Relaxed structures from a DFT study of the gas-phase ligand exchange MoF5 + BH3 → MoHF4 + BH2F

They can include metastable forms and fragments. Learned potentials proposed many of the starting structures.

The products' complex (1 B, 5 F, 3 H and 1 Mo atoms, doublet), relaxed in ωB97X-D3(BJ):
10
pbc="F F F"
Mo -0.029 -0.185 -1.085
F -0.191 1.599 -1.282
F 0.474 -1.871 -0.699
F -1.186 -0.1 0.784
F 1.058 0.306 0.597
F -1.268 -0.632 -2.357
B -0.056 0.271 1.702
H -0.199 1.39 2.101
H 1.2 -0.138 -2.195
H 0.197 -0.641 2.434

An intermediate (1 B, 5 F, 3 H and 1 Mo atoms, doublet), relaxed in ωB97X-D3(BJ):
10
pbc="F F F"
Mo -0.946 -0.056 0.353
F -0.438 1.497 1.116
F -0.962 -1.49 -0.739
F 0.978 -0.648 0.77
F -1.782 -0.805 1.814
F -2.521 0.618 -0.299
B 1.456 0.063 -0.51
H 0.298 0.555 -0.977
H 2.112 1.017 -0.216
H 1.804 -0.751 -1.311

An intermediate (1 B, 5 F, 3 H and 1 Mo atoms, doublet), relaxed in ωB97X-V:
10
pbc="F F F"
Mo -0.945 -0.065 0.344
F -0.42 1.47 1.142
F -0.959 -1.48 -0.774
F 0.971 -0.694 0.738
F -1.739 -0.717 1.871
F -2.526 0.561 -0.33
B 1.447 0.06 -0.51
H 0.283 0.588 -0.941
H 2.113 0.999 -0.188
H 1.775 -0.721 -1.353

An intermediate (1 B, 5 F, 3 H and 1 Mo atoms, doublet), relaxed in ωB97X-D3(BJ):
10
pbc="F F F"
Mo -0.366 -0.066 0.943
F -1.48 1.183 0.261
F 0.061 0.843 2.475
F -1.714 -1.008 1.77
F 1.06 -1.156 1.118
F -0.508 -0.929 -0.919
B 0.548 0.059 -1.44
H 1.561 -0.527 -1.677
H 0.04 0.828 -2.2
H 0.797 0.774 -0.33
